Relaxed structures from a DFT study of SiH2CH2CHCH2 adsorbed on Si-terminated IrSi(011) (axes b < a < c)

They can include metastable forms and reference structures, such as a clean host or a free molecule. Learned potentials proposed many of the starting structures, and made any amorphous part.

A slab (C3H7Ir48Si49), relaxed in rev-vdW-DF2 with the first 48 atoms held:
107
Lattice="13.176 0 0 -5.5698 11.9409 0 0 0 25" pbc="T T F"
Si 6.923 2.416 6
Si -0.296 2.818 6
Si 2.237 5.401 6
Si 8.194 5.803 6
Si -2.449 8.386 6
Si 3.507 8.788 6
Si 6.04 11.371 6
Si -1.179 11.774 6
Ir 0.398 0.6 6.788
Ir 4.62 2.107 6.788
Ir 8.888 3.585 6.788
Ir -0.066 5.092 6.788
Ir 4.201 6.571 6.788
Ir 8.423 8.078 6.788
Ir -0.485 9.556 6.788
Ir 3.737 11.063 6.788
Ir 6.696 0.194 7.05
Ir 10.963 1.672 7.05
Ir 2.009 3.179 7.05
Ir 6.277 4.657 7.05
Ir -2.677 6.164 7.05
Ir 1.59 7.643 7.05
Ir 5.812 9.15 7.05
Ir -3.096 10.628 7.05
Si 2.703 0.961 7.837
Si 8.66 1.364 7.837
Si 11.193 3.947 7.837
Si 3.973 4.349 7.837
Si 6.506 6.932 7.837
Si -0.713 7.334 7.837
Si 1.82 9.917 7.837
Si 7.777 10.319 7.837
Si 12.434 0.724 8.916
Si 5.215 1.126 8.916
Si 7.747 3.709 8.916
Si 0.528 4.111 8.916
Si 3.061 6.694 8.916
Si 9.018 7.096 8.916
Si -1.625 9.68 8.916
Si 4.331 10.082 8.916
Ir 10.131 0.415 9.704
Ir 1.222 1.894 9.704
Ir 5.444 3.401 9.704
Ir 9.712 4.879 9.704
Ir 0.758 6.386 9.704
Ir 5.025 7.864 9.704
Ir -3.929 9.371 9.704
Ir 0.339 10.849 9.704
Ir 7.521 1.495 9.911
Ir 2.831 4.481 9.895
Ir 7.095 5.952 9.907
Ir -1.858 7.478 9.888
Ir 2.42 8.941 9.949
Ir 6.64 10.456 9.91
Ir -2.261 11.927 9.91
Ir -1.357 3.009 9.983
Si 3.533 2.26 10.715
Si 9.503 2.641 10.743
Si -1.163 5.295 10.704
Si 7.317 8.231 10.717
Si 0.121 8.624 10.698
Si 2.621 11.235 10.73
Si -4.553 11.589 10.732
Si 4.766 5.641 10.8
Si 0.081 2.03 11.861
Si 6.13 2.461 11.872
Si 8.551 5.067 11.863
Si 1.406 5.443 11.87
Si 3.896 8.047 11.862
Si -3.249 8.426 11.859
Si -0.776 11.073 11.87
Si 5.238 11.411 11.882
Ir 2.161 3.212 12.491
Ir -2.535 6.188 12.479
Ir 6.833 0.254 12.599
Ir 10.939 1.78 12.603
Ir 6.246 4.811 12.575
Ir 5.947 9.187 12.557
Ir -3.078 10.759 12.568
Ir 1.613 7.719 12.683
Ir -1.006 8.798 12.745
Ir 4.18 1.3 12.793
Ir 8.351 2.844 12.791
Ir -0.502 4.162 12.75
Ir 7.995 7.265 12.767
Ir 3.283 10.242 12.752
Ir 7.485 11.774 12.804
Ir 3.676 5.843 13.121
Si 9.08 0.575 13.419
Si 1.862 0.998 13.414
Si 4.411 3.562 13.406
Si 10.325 4.015 13.403
Si 5.713 7.002 13.434
Si 8.214 9.541 13.395
Si 0.936 9.984 13.405
Si -0.419 6.595 13.551
C 0.159 4.474 14.814
H 3.26 5.577 14.782
Si 2.405 7.135 14.829
H 1.231 4.244 14.856
H -0.396 3.686 15.343
C -0.124 5.895 15.293
H 3.332 8.036 15.584
H -1.071 5.939 15.857
C 1.026 6.59 16.019
H 0.667 7.531 16.479
H 1.437 5.973 16.84

A slab (C3H7Ir48Si49), relaxed in rev-vdW-DF2 with the first 48 atoms held:
107
Lattice="13.176 0 0 -5.5698 11.9409 0 0 0 25" pbc="T T F"
Si 6.923 2.416 6
Si -0.296 2.818 6
Si 2.237 5.401 6
Si 8.194 5.803 6
Si -2.449 8.386 6
Si 3.507 8.788 6
Si 6.04 11.371 6
Si -1.179 11.774 6
Ir 0.398 0.6 6.788
Ir 4.62 2.107 6.788
Ir 8.888 3.585 6.788
Ir -0.066 5.092 6.788
Ir 4.201 6.571 6.788
Ir 8.423 8.078 6.788
Ir -0.485 9.556 6.788
Ir 3.737 11.063 6.788
Ir 6.696 0.194 7.05
Ir 10.963 1.672 7.05
Ir 2.009 3.179 7.05
Ir 6.277 4.657 7.05
Ir -2.677 6.164 7.05
Ir 1.59 7.643 7.05
Ir 5.812 9.15 7.05
Ir -3.096 10.628 7.05
Si 2.703 0.961 7.837
Si 8.66 1.364 7.837
Si 11.193 3.947 7.837
Si 3.973 4.349 7.837
Si 6.506 6.932 7.837
Si -0.713 7.334 7.837
Si 1.82 9.917 7.837
Si 7.777 10.319 7.837
Si 12.434 0.724 8.916
Si 5.215 1.126 8.916
Si 7.747 3.709 8.916
Si 0.528 4.111 8.916
Si 3.061 6.694 8.916
Si 9.018 7.096 8.916
Si -1.625 9.68 8.916
Si 4.331 10.082 8.916
Ir 10.131 0.415 9.704
Ir 1.222 1.894 9.704
Ir 5.444 3.401 9.704
Ir 9.712 4.879 9.704
Ir 0.758 6.386 9.704
Ir 5.025 7.864 9.704
Ir -3.929 9.371 9.704
Ir 0.339 10.849 9.704
Ir -1.373 2.973 9.899
Ir 2.834 4.484 9.913
Ir 7.112 5.956 9.906
Ir -1.85 7.466 9.906
Ir 6.637 10.452 9.909
Ir -2.254 11.926 9.902
Ir 7.518 1.513 9.956
Ir 2.452 8.991 9.984
Si 3.509 2.264 10.722
Si 9.527 2.654 10.711
Si -1.174 5.251 10.737
Si 4.822 5.621 10.725
Si 7.319 8.23 10.732
Si 0.145 8.607 10.731
Si 2.601 11.278 10.717
Si -4.552 11.602 10.713
Si 0.093 2.091 11.872
Si 6.111 2.438 11.872
Si 8.586 5.089 11.88
Si 1.423 5.421 11.89
Si 3.885 7.995 11.869
Si -3.265 8.406 11.87
Si -0.74 11.012 11.903
Si 5.207 11.386 11.87
Ir 10.963 1.792 12.529
Ir -3.096 10.755 12.533
Ir 2.14 3.208 12.579
Ir 6.276 4.779 12.556
Ir -2.541 6.201 12.576
Ir 1.566 7.724 12.582
Ir 5.934 9.168 12.554
Ir 6.793 0.255 12.705
Ir 8.354 2.835 12.737
Ir -1.036 8.779 12.735
Ir 4.166 1.288 12.759
Ir -0.518 4.263 12.779
Ir 3.673 5.79 12.785
Ir 7.98 7.269 12.793
Ir 3.241 10.131 12.751
Ir 7.458 11.774 12.761
Si 9.075 0.621 13.404
Si 1.827 0.991 13.393
Si 4.394 3.563 13.402
Si 10.325 3.975 13.4
Si -0.293 6.545 13.425
Si 5.651 6.954 13.412
Si 8.196 9.556 13.385
Si 0.934 9.859 13.609
C 6.308 0.119 14.856
H 9.361 0.289 15.016
H 5.265 0.459 14.954
Si 3.685 10.532 15.002
H 6.943 0.837 15.398
C 0.877 10.613 15.357
H 4.981 10.371 15.726
H 0.001 10.298 15.947
C 2.175 10.339 16.121
H 2.195 9.295 16.484
H 2.276 10.993 17.007

A slab (C3H7Ir48Si49), relaxed in rev-vdW-DF2 with the first 48 atoms held:
107
Lattice="13.176 0 0 -5.5698 11.9409 0 0 0 25" pbc="T T F"
Si 6.923 2.416 6
Si -0.296 2.818 6
Si 2.237 5.401 6
Si 8.194 5.803 6
Si -2.449 8.386 6
Si 3.507 8.788 6
Si 6.04 11.371 6
Si -1.179 11.774 6
Ir 0.398 0.6 6.788
Ir 4.62 2.107 6.788
Ir 8.888 3.585 6.788
Ir -0.066 5.092 6.788
Ir 4.201 6.571 6.788
Ir 8.423 8.078 6.788
Ir -0.485 9.556 6.788
Ir 3.737 11.063 6.788
Ir 6.696 0.194 7.05
Ir 10.963 1.672 7.05
Ir 2.009 3.179 7.05
Ir 6.277 4.657 7.05
Ir -2.677 6.164 7.05
Ir 1.59 7.643 7.05
Ir 5.812 9.15 7.05
Ir -3.096 10.628 7.05
Si 2.703 0.961 7.837
Si 8.66 1.364 7.837
Si 11.193 3.947 7.837
Si 3.973 4.349 7.837
Si 6.506 6.932 7.837
Si -0.713 7.334 7.837
Si 1.82 9.917 7.837
Si 7.777 10.319 7.837
Si 12.434 0.724 8.916
Si 5.215 1.126 8.916
Si 7.747 3.709 8.916
Si 0.528 4.111 8.916
Si 3.061 6.694 8.916
Si 9.018 7.096 8.916
Si -1.625 9.68 8.916
Si 4.331 10.082 8.916
Ir 10.131 0.415 9.704
Ir 1.222 1.894 9.704
Ir 5.444 3.401 9.704
Ir 9.712 4.879 9.704
Ir 0.758 6.386 9.704
Ir 5.025 7.864 9.704
Ir -3.929 9.371 9.704
Ir 0.339 10.849 9.704
Ir 7.522 1.5 9.911
Ir -1.375 2.974 9.914
Ir 2.849 4.499 9.922
Ir 7.104 5.954 9.909
Ir -1.852 7.468 9.902
Ir -2.255 11.933 9.913
Ir 2.417 8.934 9.968
Ir 6.646 10.458 9.953
Si 3.514 2.273 10.741
Si 9.507 2.65 10.736
Si -1.174 5.255 10.72
Si 7.31 8.231 10.733
Si 0.117 8.627 10.717
Si 2.622 11.238 10.723
Si -4.532 11.606 10.718
Si 4.811 5.65 10.783
Si 0.115 2.119 11.875
Si 6.141 2.486 11.867
Si 8.564 5.103 11.872
Si 1.458 5.482 11.853
Si 3.953 8.03 11.892
Si -3.223 8.446 11.872
Si -0.756 11.082 11.872
Si 5.25 11.441 11.864
Ir 6.842 0.285 12.603
Ir 10.985 1.835 12.581
Ir 2.153 3.242 12.573
Ir 6.264 4.82 12.599
Ir -2.55 6.234 12.551
Ir -3.056 10.776 12.574
Ir 5.89 9.237 12.658
Ir 3.293 10.293 12.748
Ir 4.189 1.312 12.799
Ir 8.373 2.863 12.795
Ir -0.492 4.321 12.776
Ir 7.961 7.286 12.777
Ir 1.677 7.778 12.826
Ir -0.962 8.826 12.8
Ir 7.501 11.799 12.759
Ir 3.659 5.79 12.979
Si 9.099 0.626 13.394
Si 1.855 1.029 13.406
Si 4.459 3.555 13.431
Si 10.344 4.027 13.399
Si -0.318 6.586 13.381
Si 8.242 9.555 13.355
Si 0.97 10.033 13.434
Si 5.713 6.972 13.685
H 3.173 5.348 14.584
C 5.452 9.271 14.801
Si 2.572 6.958 14.862
H 4.496 9.807 14.926
H 6.223 9.873 15.301
C 5.337 7.845 15.355
H 1.538 6.389 15.799
C 3.974 7.563 15.999
H 6.15 7.645 16.074
H 3.648 8.425 16.609
H 4.056 6.711 16.701

A slab (C3H7Ir48Si49), relaxed in rev-vdW-DF2 with the first 48 atoms held:
107
Lattice="13.176 0 0 -5.5698 11.9409 0 0 0 25" pbc="T T F"
Si 6.923 2.416 6
Si -0.296 2.818 6
Si 2.237 5.401 6
Si 8.194 5.803 6
Si -2.449 8.386 6
Si 3.507 8.788 6
Si 6.04 11.371 6
Si -1.179 11.774 6
Ir 0.398 0.6 6.788
Ir 4.62 2.107 6.788
Ir 8.888 3.585 6.788
Ir -0.066 5.092 6.788
Ir 4.201 6.571 6.788
Ir 8.423 8.078 6.788
Ir -0.485 9.556 6.788
Ir 3.737 11.063 6.788
Ir 6.696 0.194 7.05
Ir 10.963 1.672 7.05
Ir 2.009 3.179 7.05
Ir 6.277 4.657 7.05
Ir -2.677 6.164 7.05
Ir 1.59 7.643 7.05
Ir 5.812 9.15 7.05
Ir -3.096 10.628 7.05
Si 2.703 0.961 7.837
Si 8.66 1.364 7.837
Si 11.193 3.947 7.837
Si 3.973 4.349 7.837
Si 6.506 6.932 7.837
Si -0.713 7.334 7.837
Si 1.82 9.917 7.837
Si 7.777 10.319 7.837
Si 12.434 0.724 8.916
Si 5.215 1.126 8.916
Si 7.747 3.709 8.916
Si 0.528 4.111 8.916
Si 3.061 6.694 8.916
Si 9.018 7.096 8.916
Si -1.625 9.68 8.916
Si 4.331 10.082 8.916
Ir 10.131 0.415 9.704
Ir 1.222 1.894 9.704
Ir 5.444 3.401 9.704
Ir 9.712 4.879 9.704
Ir 0.758 6.386 9.704
Ir 5.025 7.864 9.704
Ir -3.929 9.371 9.704
Ir 0.339 10.849 9.704
Ir 7.523 1.498 9.913
Ir -1.371 2.976 9.908
Ir 2.837 4.479 9.907
Ir 7.099 5.956 9.902
Ir -1.852 7.47 9.902
Ir 2.43 8.945 9.944
Ir -2.257 11.933 9.915
Ir 6.637 10.449 9.989
Si 9.513 2.648 10.727
Si -1.164 5.252 10.726
Si 7.279 8.241 10.741
Si 0.119 8.637 10.699
Si 2.635 11.234 10.728
Si -4.53 11.605 10.734
Si 3.51 2.273 10.757
Si 4.77 5.662 10.803
Si 8.591 5.103 11.848
Si 0.135 2.133 11.877
Si 6.137 2.478 11.87
Si 1.508 5.474 11.859
Si 4.03 8.072 11.888
Si -3.216 8.482 11.867
Si -0.773 11.112 11.87
Si 5.282 11.414 11.894
Ir 6.282 4.814 12.53
Ir -2.53 6.246 12.544
Ir 6.852 0.288 12.592
Ir 10.994 1.839 12.563
Ir 2.182 3.287 12.614
Ir -3.053 10.796 12.611
Ir 8.008 7.296 12.729
Ir 1.677 7.787 12.665
Ir 4.197 1.344 12.828
Ir 8.382 2.87 12.783
Ir -0.474 4.326 12.788
Ir -0.967 8.831 12.783
Ir 3.312 10.302 12.773
Ir 7.517 11.821 12.779
Ir 5.883 9.217 12.912
Ir 3.744 5.907 13.093
Si 9.109 0.642 13.388
Si 1.865 1.052 13.435
Si 4.457 3.611 13.439
Si 10.36 4.034 13.387
Si -0.291 6.6 13.357
Si 8.241 9.57 13.404
Si 0.949 10.043 13.387
Si 5.871 6.87 13.744
H 3.38 5.714 14.773
Si 2.712 7.385 14.752
C 5.331 8.832 15.072
H 3.345 9.712 15.277
C 6.016 7.526 15.5
C 3.859 8.748 15.464
H 5.784 9.738 15.501
H 7.082 7.66 15.735
H 1.806 6.984 15.88
H 5.51 6.994 16.32
H 3.824 8.602 16.564

A slab (C3H7Ir48Si49), relaxed in rev-vdW-DF2 with the first 48 atoms held:
107
Lattice="13.176 0 0 -5.5698 11.9409 0 0 0 25" pbc="T T F"
Si 6.923 2.416 6
Si -0.296 2.818 6
Si 2.237 5.401 6
Si 8.194 5.803 6
Si -2.449 8.386 6
Si 3.507 8.788 6
Si 6.04 11.371 6
Si -1.179 11.774 6
Ir 0.398 0.6 6.788
Ir 4.62 2.107 6.788
Ir 8.888 3.585 6.788
Ir -0.066 5.092 6.788
Ir 4.201 6.571 6.788
Ir 8.423 8.078 6.788
Ir -0.485 9.556 6.788
Ir 3.737 11.063 6.788
Ir 6.696 0.194 7.05
Ir 10.963 1.672 7.05
Ir 2.009 3.179 7.05
Ir 6.277 4.657 7.05
Ir -2.677 6.164 7.05
Ir 1.59 7.643 7.05
Ir 5.812 9.15 7.05
Ir -3.096 10.628 7.05
Si 2.703 0.961 7.837
Si 8.66 1.364 7.837
Si 11.193 3.947 7.837
Si 3.973 4.349 7.837
Si 6.506 6.932 7.837
Si -0.713 7.334 7.837
Si 1.82 9.917 7.837
Si 7.777 10.319 7.837
Si 12.434 0.724 8.916
Si 5.215 1.126 8.916
Si 7.747 3.709 8.916
Si 0.528 4.111 8.916
Si 3.061 6.694 8.916
Si 9.018 7.096 8.916
Si -1.625 9.68 8.916
Si 4.331 10.082 8.916
Ir 10.131 0.415 9.704
Ir 1.222 1.894 9.704
Ir 5.444 3.401 9.704
Ir 9.712 4.879 9.704
Ir 0.758 6.386 9.704
Ir 5.025 7.864 9.704
Ir -3.929 9.371 9.704
Ir 0.339 10.849 9.704
Ir 7.521 1.502 9.912
Ir -1.384 2.969 9.909
Ir 7.121 5.958 9.876
Ir -1.847 7.461 9.907
Ir 2.423 8.943 9.911
Ir 6.641 10.461 9.92
Ir -2.264 11.928 9.901
Ir 2.851 4.514 9.997
Si 3.537 2.26 10.718
Si 9.502 2.646 10.732
Si 4.857 5.639 10.7
Si 7.317 8.236 10.717
Si 0.117 8.626 10.73
Si 2.624 11.226 10.73
Si -4.56 11.609 10.718
Si -1.163 5.22 10.794
Si 0.048 2.14 11.857
Si 6.081 2.478 11.906
Si 8.582 5.089 11.853
Si 1.367 5.449 11.863
Si 3.855 8.054 11.89
Si -3.261 8.419 11.862
Si -0.798 11.085 11.871
Si 5.214 11.422 11.872
Ir 6.269 4.815 12.475
Ir -3.116 10.765 12.545
Ir 6.818 0.27 12.581
Ir 10.956 1.834 12.582
Ir 2.067 3.221 12.636
Ir -2.541 6.208 12.574
Ir 1.553 7.801 12.568
Ir 5.918 9.177 12.555
Ir 4.155 1.326 12.778
Ir 8.335 2.839 12.783
Ir 3.574 5.725 12.773
Ir 7.98 7.278 12.766
Ir -1.043 8.849 12.789
Ir 3.283 10.275 12.788
Ir 7.447 11.796 12.765
Ir -0.503 4.334 13.133
Si 5.638 6.936 13.319
Si 9.075 0.615 13.418
Si 1.834 0.978 13.36
Si 10.277 4.021 13.429
Si -0.347 6.67 13.419
Si 8.178 9.556 13.379
Si 0.949 9.998 13.397
Si 4.441 3.583 13.606
Si 1.227 3.768 14.766
H -0.586 3.916 14.794
C 3.514 5.457 15.089
C 4.389 4.234 15.39
H 1.49 6.172 15.386
H 3.927 6.396 15.477
C 2.087 5.266 15.574
H 5.407 4.497 15.707
H 1.088 2.662 15.777
H 3.941 3.56 16.138
H 2.107 5.112 16.672
